Relaxed structures from a DFT study of an adatom of H on free-standing monolayer antimonene (buckled honeycomb)

They can include metastable forms and reference structures, such as a clean host or a free molecule. Learned potentials proposed many of the starting structures, and made any amorphous part.

A slab (HSb72, charge +2, net moment 1 μB), relaxed in r2SCAN+rVV10:
73
Lattice="24.4254 0 0 -12.2127 21.153 0 0 0 18" pbc="T T F"
Sb -2.034 3.852 7.694
Sb -11.93 20.991 7.7
Sb 7.86 20.99 7.68
Sb 2.099 3.561 7.925
Sb 18.262 3.56 7.945
Sb 10.18 17.557 7.923
Sb -4.093 7.142 8.135
Sb 0.011 7.148 8.091
Sb 4.09 7.084 8.14
Sb 8.124 14.068 8.137
Sb -10.11 17.567 8.147
Sb 6.025 17.564 8.064
Sb -8.057 21.12 8.132
Sb 3.976 21.122 8.095
Sb 6.148 3.521 8.172
Sb 14.215 3.522 8.191
Sb 8.158 7.052 8.218
Sb 16.271 7.082 8.215
Sb 2.022 10.608 8.237
Sb 6.101 10.579 8.209
Sb 10.187 10.566 8.228
Sb 4.032 14.087 8.223
Sb 12.238 14.07 8.193
Sb 10.182 3.516 8.267
Sb 12.217 7.052 8.254
Sb -6.113 10.603 8.33
Sb -2.052 10.62 8.29
Sb 14.259 10.577 8.299
Sb -8.125 14.089 8.335
Sb -0.031 14.108 8.328
Sb -6.084 17.606 8.327
Sb 1.981 17.607 8.252
Sb -4.055 21.136 8.301
Sb -0.034 21.138 8.283
Sb -4.082 14.108 8.382
Sb -2.056 17.618 8.359
Sb 22.391 1.175 8.614
Sb 1.998 1.2 9.548
Sb 18.361 1.177 9.533
Sb 0.007 4.67 9.529
Sb 8.164 18.816 9.513
Sb 20.375 4.652 9.554
Sb 12.17 18.833 9.553
Sb 4.043 4.689 9.708
Sb 16.339 4.665 9.75
Sb 10.169 15.322 9.714
Sb 14.277 1.177 9.835
Sb -2.015 8.197 9.813
Sb 2.054 8.21 9.798
Sb 6.112 8.22 9.831
Sb 8.152 11.763 9.833
Sb 6.126 15.279 9.781
Sb -8.17 18.828 9.848
Sb 4.099 18.804 9.773
Sb 6.092 1.2 9.851
Sb 10.187 1.186 9.936
Sb 8.139 4.709 9.865
Sb 12.24 4.697 9.886
Sb 10.185 8.226 9.88
Sb 14.264 8.206 9.907
Sb 18.332 8.194 9.879
Sb 0.021 11.739 9.933
Sb 4.09 11.747 9.867
Sb 12.203 11.762 9.889
Sb 2.059 15.276 9.913
Sb 14.219 15.29 9.878
Sb 0.021 18.806 9.947
Sb -4.058 11.737 9.989
Sb 16.28 11.744 9.979
Sb -6.114 15.285 10.006
Sb -2.022 15.276 10.01
Sb -4.074 18.816 9.984
H 22.387 1.171 10.32

A slab (HSb72, charge +1), relaxed in r2SCAN+rVV10:
73
Lattice="24.4254 0 0 -12.2127 21.153 0 0 0 18" pbc="T T F"
Sb -2.032 3.855 7.697
Sb -11.924 20.986 7.715
Sb 7.859 20.985 7.691
Sb 18.255 3.564 7.932
Sb 2.1 3.562 7.969
Sb 10.179 17.552 7.967
Sb -4.086 7.151 8.138
Sb 6.03 17.562 8.146
Sb 3.976 21.116 8.128
Sb 6.143 3.522 8.24
Sb 14.204 3.524 8.204
Sb 0.017 7.149 8.154
Sb 4.087 7.087 8.241
Sb 16.264 7.091 8.21
Sb 8.12 14.069 8.24
Sb 12.234 14.071 8.245
Sb -10.101 17.565 8.172
Sb -8.051 21.117 8.169
Sb 10.172 3.517 8.319
Sb 8.145 7.056 8.31
Sb 12.201 7.058 8.294
Sb -6.104 10.613 8.344
Sb 6.097 10.581 8.337
Sb 10.175 10.571 8.312
Sb 14.253 10.586 8.326
Sb 1.993 17.602 8.343
Sb -0.031 21.132 8.333
Sb -2.037 10.624 8.353
Sb 2.031 10.609 8.354
Sb -8.115 14.092 8.361
Sb -4.063 14.11 8.434
Sb -0.014 14.108 8.43
Sb 4.04 14.088 8.35
Sb -6.071 17.605 8.368
Sb -2.04 17.614 8.429
Sb -4.05 21.133 8.352
Sb 22.388 1.175 8.602
Sb 18.359 1.193 9.528
Sb 20.358 4.654 9.534
Sb 8.173 18.837 9.548
Sb 1.988 1.192 9.566
Sb -0.014 4.654 9.554
Sb 12.173 18.835 9.566
Sb 16.327 4.673 9.73
Sb 4.023 4.675 9.771
Sb -2.041 8.187 9.845
Sb 10.174 15.332 9.771
Sb 4.101 18.826 9.834
Sb 6.081 1.191 9.89
Sb 14.274 1.192 9.853
Sb 8.127 4.701 9.925
Sb 12.232 4.701 9.905
Sb 2.031 8.197 9.885
Sb 6.098 8.211 9.932
Sb 10.178 8.224 9.94
Sb 14.256 8.208 9.91
Sb 18.316 8.193 9.863
Sb 8.15 11.766 9.932
Sb 12.203 11.764 9.93
Sb 6.129 15.296 9.88
Sb 14.221 15.292 9.895
Sb -8.176 18.823 9.868
Sb 10.18 1.188 9.972
Sb -4.077 11.732 10.017
Sb 0.001 11.735 10.019
Sb 4.079 11.748 9.987
Sb 16.272 11.742 9.983
Sb -6.124 15.282 10.029
Sb 2.051 15.286 10.014
Sb -4.083 18.816 10.023
Sb 0.014 18.818 10.007
Sb -2.036 15.278 10.073
H 22.378 1.178 10.309

A slab (HSb72, charge +1), relaxed in r2SCAN+rVV10:
73
Lattice="24.4254 0 0 -12.2127 21.153 0 0 0 18" pbc="T T F"
Sb 10.157 3.499 6.842
Sb 14.275 3.5 6.841
Sb 8.111 7.043 6.843
Sb 16.32 7.042 6.842
Sb 12.215 7.051 6.753
Sb 10.17 10.609 6.843
Sb 14.262 10.609 6.842
Sb -6.08 10.59 6.935
Sb 6.086 10.589 6.934
Sb 0.002 21.125 6.934
Sb 6.048 3.49 7.083
Sb 18.384 3.488 7.083
Sb -4.021 7.027 7.067
Sb 4.026 7.026 7.068
Sb -2.015 10.559 7.052
Sb 2.02 10.559 7.052
Sb -4.074 14.125 7.052
Sb 0.002 14.101 7.053
Sb 4.079 14.126 7.051
Sb -8.136 14.154 7.067
Sb 8.141 14.154 7.067
Sb 12.215 14.171 7.081
Sb -2.056 17.62 7.052
Sb 2.062 17.619 7.051
Sb -4.113 21.123 7.067
Sb 4.117 21.123 7.066
Sb 0.002 6.966 7.264
Sb -6.176 17.669 7.263
Sb 6.183 17.67 7.265
Sb -1.962 3.452 7.539
Sb 1.97 3.454 7.537
Sb -10.202 17.724 7.533
Sb 10.206 17.721 7.536
Sb -8.237 21.129 7.536
Sb 8.243 21.128 7.54
Sb 12.216 4.719 8.404
Sb 10.196 8.216 8.406
Sb 14.235 8.215 8.405
Sb 10.208 1.209 8.548
Sb 14.222 1.209 8.548
Sb 8.193 4.727 8.515
Sb 16.239 4.727 8.515
Sb 6.153 8.233 8.549
Sb 18.277 8.233 8.549
Sb 8.159 11.709 8.549
Sb 12.216 11.696 8.515
Sb 16.271 11.71 8.549
Sb -4.087 11.74 8.627
Sb 4.093 11.74 8.626
Sb 0.003 18.824 8.626
Sb -2.068 8.26 8.748
Sb 2.073 8.26 8.749
Sb 0.003 11.755 8.681
Sb -6.092 15.229 8.748
Sb 6.097 15.23 8.748
Sb -2.03 15.275 8.682
Sb 2.034 15.274 8.681
Sb -4.021 18.816 8.748
Sb 4.026 18.816 8.748
Sb 6.218 1.222 8.815
Sb 18.212 1.221 8.815
Sb 4.171 4.77 8.816
Sb 20.262 4.771 8.815
Sb 10.167 15.157 8.814
Sb 14.263 15.159 8.812
Sb 0.004 4.794 9.126
Sb -8.059 18.755 9.124
Sb 8.065 18.754 9.127
Sb 0.001 0 9.545
Sb 2.493 1.437 9.486
Sb 21.936 1.439 9.491
Sb 12.216 18.276 9.484
H -12.206 21.148 11.247

A slab (HSb72, net moment 1 μB), relaxed in r2SCAN+rVV10:
73
Lattice="24.4254 0 0 -12.2127 21.153 0 0 0 18" pbc="T T F"
Sb -9.999 17.526 7.314
Sb -2.031 10.572 7.414
Sb 18.308 10.579 7.426
Sb -4.083 14.11 7.401
Sb 0.007 14.101 7.414
Sb -2.042 17.636 7.426
Sb 8.146 0.009 7.498
Sb 12.225 0.008 7.474
Sb 16.314 0.001 7.527
Sb 10.175 3.531 7.514
Sb 14.251 3.524 7.5
Sb 18.334 3.499 7.527
Sb 0.013 7.027 7.499
Sb 4.077 7.036 7.52
Sb 8.147 7.048 7.53
Sb 16.284 7.037 7.473
Sb 20.356 7.04 7.459
Sb 12.208 7.051 7.513
Sb 2.051 10.567 7.46
Sb 6.123 10.579 7.52
Sb 14.242 10.57 7.497
Sb 4.097 14.103 7.498
Sb 16.256 14.104 7.457
Sb 2.046 17.632 7.46
Sb -6.12 17.651 7.457
Sb 4.044 0.037 7.611
Sb -2.023 3.508 7.568
Sb 2.02 3.482 7.631
Sb 6.101 3.514 7.564
Sb 10.184 10.587 7.563
Sb 8.171 14.138 7.63
Sb 12.167 14.108 7.61
Sb 6.127 17.626 7.568
Sb 8.197 21.121 7.696
Sb 10.3 17.662 7.948
Sb 12.244 21.028 7.949
Sb -4.07 11.76 9.024
Sb -0.007 11.756 9.041
Sb -6.11 15.28 9.044
Sb -2.042 15.272 9.024
Sb 10.195 1.166 9.112
Sb 14.25 1.171 9.116
Sb 12.22 4.697 9.127
Sb 16.289 4.702 9.115
Sb 20.348 4.726 9.131
Sb -2.041 8.243 9.067
Sb 2.033 8.238 9.11
Sb 6.105 8.227 9.139
Sb 14.265 8.217 9.111
Sb 18.324 8.241 9.066
Sb 4.059 11.747 9.11
Sb 16.3 11.746 9.084
Sb 2.018 15.274 9.067
Sb 14.266 15.341 9.103
Sb -8.186 18.757 9.104
Sb -4.056 18.792 9.085
Sb -0.01 18.792 9.066
Sb 4.045 18.796 9.131
Sb 6.147 1.159 9.179
Sb 18.305 1.184 9.2
Sb -0.019 4.729 9.191
Sb 4.077 4.714 9.183
Sb 8.153 4.701 9.155
Sb 10.183 8.217 9.154
Sb 8.134 11.74 9.182
Sb 12.247 11.726 9.178
Sb 6.072 15.279 9.191
Sb 22.372 1.256 9.325
Sb 8.062 18.778 9.325
Sb 2.116 1.212 9.363
Sb 10.185 15.189 9.362
Sb 12.064 18.887 9.832
H 10.755 19.643 10.686

A slab (HSb72, net moment 1 μB), relaxed in r2SCAN+rVV10:
73
Lattice="24.4254 0 0 -12.2127 21.153 0 0 0 18" pbc="T T F"
Sb 7.959 21.048 7.321
Sb 12.22 0.01 7.441
Sb -0.004 14.098 7.428
Sb 4.083 14.105 7.439
Sb -2.041 17.627 7.429
Sb 2.048 17.636 7.415
Sb 8.133 0.006 7.473
Sb 16.298 0.024 7.469
Sb 6.079 3.529 7.541
Sb 10.165 3.535 7.492
Sb 14.244 3.536 7.512
Sb 4.06 7.026 7.539
Sb 8.141 7.051 7.52
Sb 12.216 7.057 7.532
Sb -2.048 10.555 7.507
Sb 2.036 10.567 7.471
Sb 6.109 10.563 7.49
Sb 10.184 10.577 7.532
Sb 14.244 10.574 7.546
Sb 18.313 10.563 7.532
Sb -4.086 14.094 7.473
Sb 8.148 14.094 7.511
Sb 16.269 14.104 7.533
Sb -6.131 17.628 7.509
Sb 6.135 17.63 7.469
Sb 4.053 0 7.573
Sb 18.345 3.563 7.614
Sb -0.009 7.036 7.57
Sb 16.289 7.042 7.575
Sb 20.37 7.011 7.633
Sb 12.207 14.112 7.575
Sb 10.222 17.633 7.616
Sb 14.221 17.662 7.635
Sb 1.984 3.496 7.698
Sb 24.306 0.036 7.944
Sb 22.361 3.404 7.942
Sb 2.035 15.286 9.037
Sb 0.007 18.799 9.038
Sb 18.364 1.132 9.112
Sb 6.131 1.169 9.143
Sb 10.188 1.165 9.083
Sb 14.235 1.165 9.098
Sb 8.14 4.697 9.134
Sb 12.197 4.692 9.13
Sb 6.102 8.228 9.133
Sb 10.173 8.224 9.147
Sb 2.042 8.252 9.14
Sb 8.126 11.743 9.128
Sb -4.067 11.764 9.121
Sb 0.006 11.768 9.078
Sb 4.067 11.767 9.08
Sb -6.094 15.274 9.122
Sb -2.027 15.282 9.055
Sb 6.09 15.272 9.096
Sb -4.053 18.8 9.08
Sb 4.076 18.806 9.056
Sb 8.126 18.865 9.113
Sb 4.084 4.709 9.21
Sb 16.247 4.685 9.188
Sb 14.24 8.227 9.171
Sb 18.316 8.239 9.191
Sb -2.015 8.253 9.194
Sb 12.209 11.745 9.171
Sb 16.286 11.753 9.154
Sb 10.145 15.253 9.189
Sb 14.258 15.268 9.192
Sb -8.109 18.807 9.197
Sb 2.115 1.152 9.326
Sb 0.019 4.782 9.324
Sb 20.277 4.738 9.36
Sb 12.206 18.718 9.362
Sb 22.541 1.263 9.825
H -0.575 2.02 10.679

A slab (HSb72, net moment 1 μB), relaxed in r2SCAN+rVV10:
73
Lattice="24.4254 0 0 -12.2127 21.153 0 0 0 18" pbc="T T F"
Sb 0.002 0.364 7.867
Sb 6.107 3.534 8.125
Sb 18.319 3.535 8.126
Sb -2.074 3.596 8.052
Sb 2.073 3.592 8.053
Sb -4.092 7.086 8.103
Sb 0.001 7.094 8.062
Sb 4.092 7.085 8.102
Sb -2.041 10.61 8.126
Sb 2.042 10.611 8.126
Sb -8.15 21.121 8.133
Sb 8.152 21.122 8.13
Sb 12.214 -0.002 8.172
Sb 10.181 3.522 8.164
Sb 14.245 3.522 8.164
Sb 12.214 7.048 8.206
Sb 8.149 7.055 8.18
Sb 16.278 7.055 8.181
Sb 6.122 10.583 8.183
Sb 18.304 10.584 8.184
Sb -4.082 14.121 8.195
Sb 0.001 14.126 8.168
Sb 4.084 14.122 8.194
Sb 8.137 14.059 8.244
Sb 16.289 14.06 8.246
Sb -6.137 17.623 8.229
Sb -2.043 17.633 8.187
Sb 2.044 17.633 8.186
Sb 6.139 17.622 8.228
Sb -4.077 21.147 8.167
Sb 4.08 21.147 8.166
Sb 10.183 10.57 8.255
Sb 14.244 10.57 8.256
Sb 12.214 14.08 8.316
Sb 10.203 17.562 8.328
Sb 14.223 17.563 8.331
H 12.209 19.98 9.001
Sb 2.013 1.246 9.657
Sb 18.349 1.185 9.749
Sb 22.414 1.249 9.654
Sb 0 4.729 9.655
Sb 4.076 4.747 9.724
Sb 20.349 4.748 9.725
Sb -2.03 8.237 9.709
Sb 2.032 8.238 9.709
Sb 6.079 1.186 9.751
Sb 10.172 1.174 9.786
Sb 14.257 1.174 9.785
Sb 8.131 4.687 9.774
Sb 12.213 4.682 9.799
Sb 16.295 4.687 9.774
Sb 6.092 8.223 9.779
Sb 10.172 8.197 9.837
Sb 14.255 8.196 9.838
Sb 18.334 8.224 9.781
Sb -4.064 11.751 9.784
Sb 0.001 11.757 9.758
Sb 4.066 11.751 9.784
Sb -6.105 15.27 9.848
Sb -2.031 15.283 9.805
Sb 2.033 15.283 9.805
Sb 6.107 15.27 9.846
Sb -4.077 18.812 9.81
Sb 0.001 18.808 9.799
Sb 4.078 18.812 9.808
Sb 8.121 11.718 9.862
Sb 12.213 11.711 9.904
Sb 16.305 11.719 9.863
Sb 10.139 15.209 9.922
Sb 14.287 15.209 9.924
Sb -8.149 18.837 9.855
Sb 8.151 18.838 9.852
Sb 12.212 18.418 10.134

A slab (HSb72, net moment 1 μB), relaxed in r2SCAN+rVV10:
73
Lattice="24.4254 0 0 -12.2127 21.153 0 0 0 18" pbc="T T F"
Sb -2.033 4.108 7.558
Sb -11.704 20.867 7.562
Sb 7.626 20.861 7.562
Sb 22.385 1.171 7.89
Sb 2.128 3.58 8.047
Sb 18.224 3.578 8.041
Sb 10.175 17.524 8.041
Sb -4.118 7.184 8.358
Sb 0.045 7.184 8.363
Sb -10.084 17.523 8.364
Sb 6.01 17.521 8.366
Sb -8.005 21.128 8.37
Sb 3.929 21.126 8.368
Sb 6.157 3.516 8.53
Sb 14.193 3.515 8.525
Sb 4.087 7.102 8.526
Sb 16.264 7.102 8.519
Sb 8.105 14.062 8.523
Sb 12.246 14.063 8.521
Sb 8.153 7.059 8.642
Sb 12.198 7.058 8.639
Sb 10.176 10.562 8.638
Sb 10.175 3.511 8.683
Sb -6.111 10.616 8.685
Sb -2.037 10.632 8.674
Sb 2.038 10.616 8.689
Sb 6.093 10.584 8.679
Sb 14.259 10.584 8.675
Sb -8.111 14.081 8.688
Sb 4.037 14.08 8.691
Sb -6.06 17.602 8.679
Sb 1.986 17.6 8.68
Sb -4.038 21.137 8.696
Sb -0.039 21.137 8.694
Sb -4.06 14.111 8.798
Sb -0.014 14.11 8.799
Sb -2.037 17.613 8.802
Sb 1.909 1.165 9.566
Sb 18.44 1.165 9.562
H 22.385 1.172 9.605
Sb -0.076 4.6 9.56
Sb 20.428 4.599 9.555
Sb 8.19 18.918 9.559
Sb 12.161 18.92 9.557
Sb 3.962 4.64 9.97
Sb 16.39 4.64 9.963
Sb 10.176 15.404 9.962
Sb -2.038 8.14 10.072
Sb -8.218 18.846 10.079
Sb 4.143 18.845 10.079
Sb 6.062 1.188 10.18
Sb 14.288 1.188 10.177
Sb 12.248 4.701 10.248
Sb 2.021 8.183 10.173
Sb 6.086 8.197 10.249
Sb 14.266 8.196 10.243
Sb 18.329 8.183 10.167
Sb 8.159 11.784 10.246
Sb 12.195 11.785 10.244
Sb 6.137 15.308 10.175
Sb 14.214 15.309 10.171
Sb 10.175 1.185 10.337
Sb 8.105 4.702 10.251
Sb 10.177 8.227 10.279
Sb 4.077 11.747 10.332
Sb 16.275 11.747 10.328
Sb -4.075 11.717 10.356
Sb -0.001 11.716 10.357
Sb -6.139 15.293 10.359
Sb -2.037 15.276 10.442
Sb 2.064 15.292 10.361
Sb -4.102 18.821 10.363
Sb 0.027 18.821 10.363

A slab (HSb72, charge +1), relaxed in HSE06:
73
Lattice="24.4802 0 0 -12.2401 21.2005 0 0 0 18" pbc="T T F"
Sb -2.037 3.857 7.701
Sb -11.957 21.036 7.716
Sb 7.881 21.035 7.699
Sb 18.298 3.568 7.931
Sb 2.102 3.567 7.955
Sb 10.201 17.594 7.955
Sb -4.094 7.165 8.132
Sb 0.013 7.163 8.142
Sb 6.043 17.605 8.139
Sb 3.987 21.161 8.127
Sb 6.155 3.526 8.209
Sb 14.239 3.527 8.187
Sb 4.092 7.102 8.209
Sb 16.304 7.104 8.191
Sb 8.135 14.103 8.209
Sb 12.263 14.104 8.213
Sb -10.123 17.607 8.156
Sb -8.073 21.161 8.155
Sb 10.196 3.519 8.288
Sb 8.163 7.07 8.265
Sb 12.231 7.071 8.256
Sb -6.114 10.636 8.333
Sb 2.031 10.634 8.339
Sb 6.107 10.606 8.3
Sb 10.198 10.595 8.268
Sb 14.289 10.609 8.294
Sb -8.129 14.124 8.344
Sb 4.045 14.122 8.337
Sb 1.997 17.641 8.346
Sb -4.059 21.175 8.338
Sb -0.031 21.175 8.326
Sb -2.042 10.648 8.351
Sb -4.07 14.141 8.435
Sb -0.015 14.14 8.432
Sb -6.083 17.643 8.362
Sb -2.044 17.651 8.431
Sb 22.438 1.178 8.602
Sb 1.998 1.196 9.545
Sb 18.395 1.195 9.519
Sb -0.008 4.668 9.535
Sb 20.401 4.668 9.522
Sb 8.191 18.872 9.533
Sb 12.203 18.87 9.545
Sb 4.038 4.688 9.73
Sb 16.358 4.686 9.706
Sb 10.197 15.357 9.732
Sb 14.303 1.196 9.832
Sb -2.044 8.204 9.826
Sb 18.354 8.212 9.838
Sb 6.145 15.325 9.849
Sb -8.195 18.864 9.844
Sb 4.112 18.866 9.821
Sb 6.095 1.196 9.855
Sb 10.2 1.194 9.942
Sb 8.146 4.714 9.875
Sb 12.255 4.713 9.862
Sb 2.041 8.214 9.851
Sb 6.115 8.229 9.879
Sb 10.2 8.242 9.883
Sb 14.283 8.227 9.866
Sb 8.169 11.788 9.88
Sb 12.228 11.786 9.879
Sb 16.305 11.766 9.95
Sb 14.251 15.322 9.859
Sb -4.088 11.756 10.002
Sb 0.003 11.758 10.003
Sb 4.092 11.77 9.951
Sb -6.141 15.314 10.01
Sb 2.058 15.317 10
Sb -4.094 18.86 10.006
Sb 0.014 18.861 9.995
Sb -2.041 15.311 10.065
H 22.432 1.183 10.301

A slab (HSb72, net moment 1 μB), relaxed in HSE06:
73
Lattice="24.4802 0 0 -12.2401 21.2005 0 0 0 18" pbc="T T F"
Sb -0.001 0.394 7.897
Sb -2.079 3.601 8.049
Sb 2.078 3.601 8.048
Sb 0 7.109 8.041
Sb 6.12 3.539 8.12
Sb 18.359 3.539 8.121
Sb 4.104 7.104 8.083
Sb 20.376 7.104 8.083
Sb -2.048 10.638 8.111
Sb 2.047 10.638 8.112
Sb -8.178 21.172 8.14
Sb 8.177 21.171 8.144
Sb 10.203 3.529 8.163
Sb 14.276 3.528 8.164
Sb 8.167 7.069 8.177
Sb 12.239 7.062 8.209
Sb 16.312 7.068 8.177
Sb 6.137 10.608 8.182
Sb 18.342 10.607 8.179
Sb -4.093 14.155 8.194
Sb 0 14.161 8.167
Sb 4.093 14.155 8.197
Sb -6.152 17.662 8.233
Sb -2.049 17.673 8.192
Sb 2.049 17.673 8.194
Sb 6.151 17.662 8.237
Sb -4.089 21.192 8.166
Sb 0 21.196 8.174
Sb 4.088 21.192 8.17
Sb 10.203 10.591 8.265
Sb 14.275 10.591 8.263
Sb 8.153 14.084 8.255
Sb 12.239 14.105 8.322
Sb 16.326 14.084 8.252
Sb 10.216 17.585 8.322
Sb 14.262 17.585 8.32
H 12.24 20.023 9.011
Sb 0 4.746 9.633
Sb 6.091 1.188 9.736
Sb 18.388 1.189 9.739
Sb 2.026 1.268 9.664
Sb 22.454 1.269 9.666
Sb 4.086 4.767 9.699
Sb 20.393 4.767 9.699
Sb -2.037 8.256 9.674
Sb 2.035 8.255 9.675
Sb -0.001 11.781 9.734
Sb 10.191 1.175 9.772
Sb 14.287 1.176 9.773
Sb 8.147 4.695 9.757
Sb 12.239 4.689 9.787
Sb 16.332 4.696 9.757
Sb 6.101 8.239 9.759
Sb 10.192 8.21 9.828
Sb 14.287 8.21 9.828
Sb 18.378 8.24 9.757
Sb -4.073 11.775 9.764
Sb 4.072 11.774 9.766
Sb -6.12 15.302 9.837
Sb -2.037 15.315 9.793
Sb 2.035 15.315 9.796
Sb 6.119 15.302 9.841
Sb -0.001 18.85 9.792
Sb -8.175 18.874 9.841
Sb -4.088 18.854 9.8
Sb 4.086 18.854 9.804
Sb 8.174 18.874 9.845
Sb 8.135 11.739 9.859
Sb 12.24 11.734 9.901
Sb 16.344 11.739 9.857
Sb 10.16 15.237 9.915
Sb 14.319 15.237 9.914
Sb 12.24 18.44 10.103

A slab (HSb72, charge -1), relaxed in r2SCAN+rVV10:
73
Lattice="24.4254 0 0 -12.2127 21.153 0 0 0 18" pbc="T T F"
Sb -2.04 10.568 7.431
Sb -4.119 14.129 7.439
Sb 0.005 14.11 7.434
Sb -10.06 17.556 7.366
Sb 0.008 7.012 7.549
Sb 2.062 10.561 7.477
Sb 18.298 10.555 7.495
Sb -2.029 17.655 7.499
Sb 12.227 0.015 7.635
Sb 4.092 7.022 7.587
Sb 16.276 7.029 7.631
Sb 20.355 6.997 7.553
Sb 6.141 10.571 7.589
Sb 14.253 10.576 7.624
Sb 4.108 14.114 7.556
Sb 16.202 14.106 7.561
Sb -6.153 17.693 7.562
Sb 2.082 17.652 7.559
Sb -4.07 21.147 7.625
Sb 4.032 0.017 7.693
Sb 16.318 0.008 7.736
Sb 2.018 3.483 7.707
Sb 6.115 3.498 7.674
Sb 10.189 3.526 7.678
Sb 14.256 3.519 7.707
Sb 18.327 3.49 7.733
Sb 22.391 3.473 7.718
Sb 8.164 7.036 7.653
Sb 12.216 7.037 7.677
Sb 10.203 10.58 7.675
Sb 8.169 14.138 7.713
Sb 12.176 14.124 7.694
Sb 6.153 17.65 7.727
Sb 8.187 21.125 7.916
Sb 10.277 17.679 7.996
Sb 12.217 21.039 7.991
Sb -4.065 11.769 9.046
Sb -0.005 11.753 9.041
Sb -2.05 15.261 9.048
Sb 2.033 8.243 9.139
Sb -2.034 8.256 9.105
Sb 4.054 11.742 9.142
Sb -6.134 15.291 9.101
Sb 2.009 15.259 9.11
Sb 6.098 8.229 9.218
Sb 18.353 8.246 9.161
Sb 16.335 11.729 9.187
Sb 14.252 15.39 9.174
Sb -8.242 18.739 9.173
Sb -4.029 18.767 9.189
Sb -0.002 18.761 9.166
Sb 6.122 1.138 9.279
Sb 10.172 1.149 9.259
Sb 14.234 1.158 9.309
Sb -0.007 4.739 9.272
Sb 4.074 4.709 9.259
Sb 8.143 4.696 9.285
Sb 12.212 4.699 9.309
Sb 16.29 4.72 9.307
Sb 20.374 4.73 9.282
Sb 10.181 8.225 9.285
Sb 14.267 8.241 9.257
Sb 8.135 11.742 9.263
Sb 12.252 11.753 9.28
Sb 6.069 15.261 9.28
Sb 4.054 18.769 9.288
Sb 2.094 1.199 9.416
Sb 18.301 1.186 9.418
Sb 10.187 15.213 9.421
Sb 22.404 1.232 9.506
Sb 8.101 18.763 9.511
Sb 12.105 18.867 9.809
H 10.738 19.658 10.634

A slab (HSb72, charge -1), relaxed in r2SCAN+rVV10:
73
Lattice="24.4254 0 0 -12.2127 21.153 0 0 0 18" pbc="T T F"
Sb -2.032 10.568 7.442
Sb -4.079 14.111 7.444
Sb 0.047 14.129 7.433
Sb 5.991 17.557 7.359
Sb 2.057 10.554 7.503
Sb 18.29 10.563 7.496
Sb -2.046 17.657 7.496
Sb 2.082 17.696 7.546
Sb 8.126 0.018 7.647
Sb 12.209 -0.002 7.621
Sb 0 6.998 7.572
Sb 16.262 7.026 7.605
Sb 20.347 7.016 7.567
Sb 6.104 10.575 7.637
Sb 14.213 10.574 7.613
Sb 4.156 14.106 7.554
Sb 16.247 14.116 7.578
Sb -6.155 17.654 7.576
Sb 16.324 0.023 7.685
Sb 6.098 3.522 7.73
Sb 10.164 3.531 7.694
Sb 14.239 3.504 7.682
Sb 18.338 3.488 7.716
Sb 22.39 3.476 7.736
Sb 4.079 7.029 7.654
Sb 8.139 7.04 7.701
Sb 12.19 7.041 7.676
Sb 10.153 10.582 7.697
Sb 8.182 14.124 7.701
Sb 12.189 14.139 7.732
Sb 14.204 17.652 7.746
Sb 4.038 0.01 7.757
Sb 2.028 3.492 7.757
Sb 12.169 21.128 7.932
Sb 10.081 17.68 8.002
Sb 8.141 21.043 7.994
Sb -0.004 11.776 9.048
Sb -2.017 15.264 9.046
Sb -2.037 8.26 9.121
Sb -4.064 11.756 9.054
Sb -6.076 15.261 9.128
Sb 2.064 15.296 9.088
Sb 14.258 8.231 9.241
Sb 18.321 8.245 9.159
Sb 2.001 8.251 9.178
Sb 4.018 11.737 9.19
Sb 16.301 11.745 9.165
Sb 6.101 15.394 9.171
Sb 4.169 18.742 9.16
Sb -4.064 18.762 9.174
Sb -0.039 18.767 9.179
Sb 10.187 1.148 9.267
Sb 14.234 1.136 9.276
Sb 6.123 1.158 9.329
Sb -0.021 4.733 9.303
Sb 4.064 4.722 9.332
Sb 8.144 4.7 9.331
Sb 12.213 4.695 9.301
Sb 16.281 4.709 9.271
Sb 20.36 4.741 9.288
Sb 6.086 8.246 9.278
Sb 10.174 8.228 9.309
Sb 12.219 11.746 9.285
Sb 8.1 11.759 9.294
Sb 14.286 15.265 9.302
Sb -8.124 18.771 9.309
Sb 2.053 1.186 9.439
Sb 18.259 1.198 9.417
Sb 10.166 15.217 9.432
Sb 22.373 1.231 9.519
Sb 12.251 18.764 9.525
Sb 8.246 18.867 9.808
H 9.609 19.656 10.641
